Relaxed surfaces of Mo2RuP (C2/m)

Miller indices refer to the conventional cell with roughly a = 11.3 Å, b = 9.0 Å, c = 4.8 Å, beta = 113.9°. A slab's termination, or an adsorbate's site, needn't be the most stable one. Unless it was free, the lattice is the bulk crystal's, which may come from another functional.

A (110) slab (16 Mo, 8 P and 8 Ru atoms), relaxed in r2SCAN with the first 12 atoms held:
32
Lattice="4.8625 0 0 2.2243 6.8857 0 0 0 27.0993" pbc="T T F"
Mo 5.855 3.346 11.183
P 2.431 1.276 12.396
P 2.257 5.177 12.64
Ru 3.587 3.159 12.682
Mo 4.863 0.814 12.977
Mo 4.624 5.755 13.1
Mo 1.112 3.443 14
Mo 2.462 1.131 14.9
Mo 2.224 6.072 15.023
Ru 3.5 3.727 15.317
P 4.83 1.709 15.359
P 4.656 5.61 15.603
Mo 3.976 2.094 7.68
P 2.706 0.035 8.404
P 2.64 4.078 8.428
Mo 2.48 6.484 8.448
Ru 1.437 2.101 8.618
Mo 5.054 4.448 8.592
Mo 3.831 1.962 10.114
Ru 1.304 0.515 10.605
Ru 3.485 4.747 10.587
Mo 5.921 6.177 10.736
Mo 1.26 3.528 16.859
Mo 1.178 0.674 17.269
Ru 3.6 2.121 17.384
Ru 5.806 6.359 17.362
Mo 3.231 4.847 17.98
Mo 1.829 2.341 19.295
Ru 5.689 4.713 19.307
Mo 4.512 0.497 19.473
P 4.278 6.697 19.55
P 4.202 2.934 19.598

A (110) slab (16 Mo, 8 P and 8 Ru atoms), relaxed in r2SCAN with the first 16 atoms held:
32
Lattice="4.8625 0 0 2.2243 6.8857 0 0 0 27.0993" pbc="T T F"
Mo 3.976 2.094 6.43
P 2.706 0.035 7.154
P 2.64 4.078 7.178
Mo 2.48 6.484 7.198
Mo 5.054 4.448 7.342
Ru 1.437 2.101 7.368
Mo 3.831 1.962 8.864
Ru 3.485 4.747 9.337
Ru 1.304 0.515 9.355
Mo 5.921 6.177 9.486
Mo 5.855 3.346 9.933
P 2.431 1.276 11.146
Ru 3.587 3.159 11.432
P 2.257 5.177 11.39
Mo 4.863 0.814 11.727
Mo 4.624 5.755 11.85
Mo 5.955 3.459 12.769
Mo 2.472 1.099 13.647
Mo 2.195 6.015 13.811
P 4.834 1.687 14.094
Ru 3.447 3.648 14.123
P 4.63 5.512 14.303
Mo 1.21 3.468 15.63
Mo 1.133 0.615 16.014
Ru 3.547 2.045 16.147
Ru 5.743 6.297 16.096
Mo 3.181 4.793 16.738
Mo 1.784 2.283 18.049
Ru 5.637 4.658 18.062
Mo 4.467 0.428 18.216
P 4.229 6.638 18.301
P 4.158 2.868 18.358

A (110) slab with N added as an adsorbate (32 Mo, 1 N, 16 P and 16 Ru atoms), relaxed in r2SCAN with the first 32 atoms held:
65
Lattice="-2.6382 6.8857 0 -9.725 0 0 0 0 27.0993" pbc="T T F"
P -10.386 2.934 6.252
P -5.523 2.934 6.252
P -10.31 6.697 6.299
P -5.447 6.697 6.299
Mo -5.213 0.497 6.377
Mo -0.35 0.497 6.377
Ru -8.899 4.713 6.542
Ru -4.036 4.713 6.542
Mo -7.896 2.341 6.554
Mo -3.034 2.341 6.554
Mo -11.357 4.847 7.869
Mo -6.494 4.847 7.869
Ru -6.125 2.121 8.465
Ru -1.262 2.121 8.465
Ru -8.781 6.359 8.488
Ru -3.919 6.359 8.488
Mo -8.547 0.674 8.58
Mo -3.684 0.674 8.58
Mo -8.465 3.528 8.99
Mo -3.603 3.528 8.99
P -9.932 5.61 10.246
P -5.069 5.61 10.246
P -9.758 1.709 10.49
P -4.896 1.709 10.49
Ru -11.087 3.727 10.532
Ru -6.225 3.727 10.532
Mo -7.501 6.072 10.827
Mo -2.638 6.072 10.827
Mo -7.263 1.131 10.95
Mo -2.4 1.131 10.95
Mo -8.613 3.443 11.85
Mo -3.75 3.443 11.85
Mo -9.972 5.768 12.733
Mo -5.114 5.769 12.761
Mo -9.694 0.877 12.888
Mo -4.836 0.86 12.9
Ru -6.101 3.248 13.232
Ru -1.251 3.226 13.173
P -7.482 5.195 13.18
P -2.611 5.198 13.174
P -7.267 1.348 13.42
P -2.41 1.328 13.453
Mo -8.687 3.415 14.743
Mo -3.792 3.383 14.756
Mo -8.642 6.225 15.083
Mo -3.752 6.244 15.066
Ru -8.404 0.599 15.224
Ru -11.093 4.827 15.243
Ru -3.553 0.587 15.268
Ru -6.21 4.827 15.277
Mo -5.839 1.997 15.748
Mo -1.043 2.057 15.768
Ru -8.289 2.159 17.246
P -2.097 0.023 17.302
P -7.035 0.118 17.338
Mo -4.714 4.443 17.259
Mo -9.571 4.54 17.268
Ru -3.387 2.09 17.411
P -7.144 4.147 17.408
P -2.238 4.09 17.367
Mo -12.086 6.489 17.378
Mo -7.24 6.559 17.505
Mo -0.835 2.109 18.188
Mo -5.804 2.147 18.319
N -4.437 0.989 18.937

A (110) slab with N added as an adsorbate (32 Mo, 1 N, 16 P and 16 Ru atoms), relaxed in r2SCAN with the first 32 atoms held:
65
Lattice="-2.6382 6.8857 0 -9.725 0 0 0 0 27.0993" pbc="T T F"
P -10.386 2.934 6.252
P -5.523 2.934 6.252
P -10.31 6.697 6.299
P -5.447 6.697 6.299
Mo -5.213 0.497 6.377
Mo -0.35 0.497 6.377
Ru -8.899 4.713 6.542
Ru -4.036 4.713 6.542
Mo -7.896 2.341 6.554
Mo -3.034 2.341 6.554
Mo -11.357 4.847 7.869
Mo -6.494 4.847 7.869
Ru -6.125 2.121 8.465
Ru -1.262 2.121 8.465
Ru -8.781 6.359 8.488
Ru -3.919 6.359 8.488
Mo -8.547 0.674 8.58
Mo -3.684 0.674 8.58
Mo -8.465 3.528 8.99
Mo -3.603 3.528 8.99
P -9.932 5.61 10.246
P -5.069 5.61 10.246
P -9.758 1.709 10.49
P -4.896 1.709 10.49
Ru -11.087 3.727 10.532
Ru -6.225 3.727 10.532
Mo -7.501 6.072 10.827
Mo -2.638 6.072 10.827
Mo -7.263 1.131 10.95
Mo -2.4 1.131 10.95
Mo -8.613 3.443 11.85
Mo -3.75 3.443 11.85
Mo -9.97 5.747 12.715
Mo -5.122 5.736 12.732
Mo -4.837 0.848 12.898
Mo -9.711 0.861 12.894
Ru -6.108 3.198 13.193
Ru -1.275 3.206 13.17
P -7.479 5.183 13.212
P -2.628 5.198 13.188
P -7.277 1.311 13.424
P -2.43 1.31 13.44
Mo -8.698 3.366 14.747
Mo -3.843 3.381 14.798
Mo -8.645 6.242 15.107
Mo -3.791 6.227 15.102
Ru -8.401 0.541 15.214
Ru -11.064 4.801 15.213
Ru -3.52 0.567 15.28
Ru -6.218 4.776 15.261
Mo -5.897 2.018 15.768
Mo -1.046 2 15.752
P -2.256 4.069 17.204
Ru -8.338 2.033 17.271
Ru -3.487 2.142 17.342
P -7.164 4.04 17.282
Mo -9.571 4.429 17.276
Mo -4.74 4.518 17.423
Mo -12.183 6.444 17.358
Mo -7.367 6.486 17.386
P -9.755 6.882 17.421
P -2.229 0.1 17.452
Mo -0.901 2.16 18.187
Mo -5.894 2.068 18.318
N -4.529 3.247 18.867

A (110) slab with O added as an adsorbate (32 Mo, 1 O, 16 P and 16 Ru atoms), relaxed in r2SCAN with the first 32 atoms held:
65
Lattice="-2.6382 6.8857 0 -9.725 0 0 0 0 27.0993" pbc="T T F"
P -10.386 2.934 6.252
P -5.523 2.934 6.252
P -10.31 6.697 6.299
P -5.447 6.697 6.299
Mo -5.213 0.497 6.377
Mo -0.35 0.497 6.377
Ru -8.899 4.713 6.542
Ru -4.036 4.713 6.542
Mo -7.896 2.341 6.554
Mo -3.034 2.341 6.554
Mo -11.357 4.847 7.869
Mo -6.494 4.847 7.869
Ru -6.125 2.121 8.465
Ru -1.262 2.121 8.465
Ru -8.781 6.359 8.488
Ru -3.919 6.359 8.488
Mo -8.547 0.674 8.58
Mo -3.684 0.674 8.58
Mo -8.465 3.528 8.99
Mo -3.603 3.528 8.99
P -9.932 5.61 10.246
P -5.069 5.61 10.246
P -9.758 1.709 10.49
P -4.896 1.709 10.49
Ru -11.087 3.727 10.532
Ru -6.225 3.727 10.532
Mo -7.501 6.072 10.827
Mo -2.638 6.072 10.827
Mo -7.263 1.131 10.95
Mo -2.4 1.131 10.95
Mo -8.613 3.443 11.85
Mo -3.75 3.443 11.85
Mo -9.968 5.802 12.765
Mo -5.117 5.785 12.76
Mo -9.696 0.865 12.894
Mo -4.824 0.872 12.91
Ru -6.089 3.278 13.217
Ru -1.245 3.251 13.199
P -7.487 5.22 13.208
P -2.613 5.204 13.201
P -7.283 1.39 13.376
P -2.396 1.354 13.426
Mo -8.676 3.418 14.722
Mo -3.795 3.388 14.78
Mo -3.75 6.233 15.108
Ru -8.364 0.544 15.172
Ru -3.513 0.568 15.231
Mo -8.602 6.2 15.179
Ru -11.038 4.814 15.295
Ru -6.149 4.808 15.278
Mo -5.92 2.006 15.588
Mo -0.98 2.021 15.764
Ru -8.223 2.13 17.19
Ru -3.482 2.149 17.23
Mo -4.579 4.498 17.227
Mo -9.434 4.514 17.252
P -2.104 0.12 17.415
Mo -12.041 6.507 17.367
Mo -7.15 6.454 17.411
P -6.917 0.154 17.529
P -6.966 4.012 17.519
P -2.137 4.08 17.461
Mo -0.849 2.121 18.179
Mo -5.707 2.097 18.568
O -5.566 2.16 20.245

A (110) slab with O added as an adsorbate (32 Mo, 1 O, 16 P and 16 Ru atoms), relaxed in r2SCAN with the first 32 atoms held:
65
Lattice="-2.6382 6.8857 0 -9.725 0 0 0 0 27.0993" pbc="T T F"
P -10.386 2.934 6.252
P -5.523 2.934 6.252
P -10.31 6.697 6.299
P -5.447 6.697 6.299
Mo -5.213 0.497 6.377
Mo -0.35 0.497 6.377
Ru -8.899 4.713 6.542
Ru -4.036 4.713 6.542
Mo -7.896 2.341 6.554
Mo -3.034 2.341 6.554
Mo -11.357 4.847 7.869
Mo -6.494 4.847 7.869
Ru -6.125 2.121 8.465
Ru -1.262 2.121 8.465
Ru -8.781 6.359 8.488
Ru -3.919 6.359 8.488
Mo -8.547 0.674 8.58
Mo -3.684 0.674 8.58
Mo -8.465 3.528 8.99
Mo -3.603 3.528 8.99
P -9.932 5.61 10.246
P -5.069 5.61 10.246
P -9.758 1.709 10.49
P -4.896 1.709 10.49
Ru -11.087 3.727 10.532
Ru -6.225 3.727 10.532
Mo -7.501 6.072 10.827
Mo -2.638 6.072 10.827
Mo -7.263 1.131 10.95
Mo -2.4 1.131 10.95
Mo -8.613 3.443 11.85
Mo -3.75 3.443 11.85
Mo -9.974 5.776 12.762
Mo -5.11 5.769 12.76
Mo -9.675 0.861 12.89
Mo -4.839 0.875 12.891
Ru -6.116 3.243 13.191
Ru -10.959 3.257 13.223
P -7.481 5.213 13.198
P -2.597 5.198 13.185
P -7.272 1.344 13.448
P -2.4 1.35 13.408
Mo -8.673 3.418 14.731
Mo -3.806 3.406 14.724
Mo -8.631 6.242 15.119
Mo -3.745 6.237 15.067
Ru -3.543 0.599 15.218
Ru -8.39 0.568 15.268
Ru -11.086 4.791 15.339
Ru -6.219 4.831 15.272
Mo -0.993 1.992 15.688
Mo -5.827 2.041 15.757
Ru -8.323 2.308 17.14
P -2.145 0.073 17.24
Mo -4.573 4.501 17.2
Ru -3.309 2.161 17.265
Mo -9.516 4.627 17.291
Mo -7.199 6.53 17.382
P -6.978 0.229 17.474
P -7.016 4.146 17.531
Mo -12.078 6.559 17.538
P -2.134 4.137 17.609
Mo -5.688 2.186 18.174
Mo -0.84 1.998 18.321
O -9.716 0.643 19.286

A (110) slab (32 Mo, 16 P and 16 Ru atoms), relaxed in r2SCAN with the first 32 atoms held:
64
Lattice="-2.6382 6.8857 0 -9.725 0 0 0 0 27.0993" pbc="T T F"
P -10.386 2.934 6.252
P -5.523 2.934 6.252
P -10.31 6.697 6.299
P -5.447 6.697 6.299
Mo -5.213 0.497 6.377
Mo -0.35 0.497 6.377
Ru -8.899 4.713 6.542
Ru -4.036 4.713 6.542
Mo -7.896 2.341 6.554
Mo -3.034 2.341 6.554
Mo -11.357 4.847 7.869
Mo -6.494 4.847 7.869
Ru -6.125 2.121 8.465
Ru -1.262 2.121 8.465
Ru -8.781 6.359 8.488
Ru -3.919 6.359 8.488
Mo -8.547 0.674 8.58
Mo -3.684 0.674 8.58
Mo -8.465 3.528 8.99
Mo -3.603 3.528 8.99
P -9.932 5.61 10.246
P -5.069 5.61 10.246
P -9.758 1.709 10.49
P -4.896 1.709 10.49
Ru -11.087 3.727 10.532
Ru -6.225 3.727 10.532
Mo -7.501 6.072 10.827
Mo -2.638 6.072 10.827
Mo -7.263 1.131 10.95
Mo -2.4 1.131 10.95
Mo -8.613 3.443 11.85
Mo -3.75 3.443 11.85
Mo -9.972 5.768 12.744
Mo -5.109 5.764 12.74
Mo -9.694 0.868 12.898
Mo -4.829 0.87 12.899
Ru -6.112 3.239 13.197
Ru -1.253 3.24 13.196
P -7.48 5.205 13.196
P -2.619 5.206 13.198
P -7.277 1.344 13.415
P -2.413 1.341 13.418
Mo -8.679 3.387 14.75
Mo -3.813 3.383 14.751
Mo -8.637 6.224 15.105
Mo -3.779 6.227 15.102
Ru -8.383 0.554 15.232
Ru -3.52 0.555 15.238
Ru -11.081 4.801 15.278
Ru -6.218 4.803 15.275
Mo -5.892 2.01 15.74
Mo -1.027 2.009 15.738
Ru -8.275 2.129 17.24
Ru -3.406 2.127 17.243
Mo -9.525 4.493 17.269
Mo -4.661 4.484 17.268
P -7.001 0.078 17.45
P -2.142 0.07 17.446
P -7.079 4.116 17.434
P -2.215 4.119 17.439
Mo -12.096 6.524 17.392
Mo -7.231 6.52 17.394
Mo -5.731 2.14 18.173
Mo -0.875 2.134 18.171
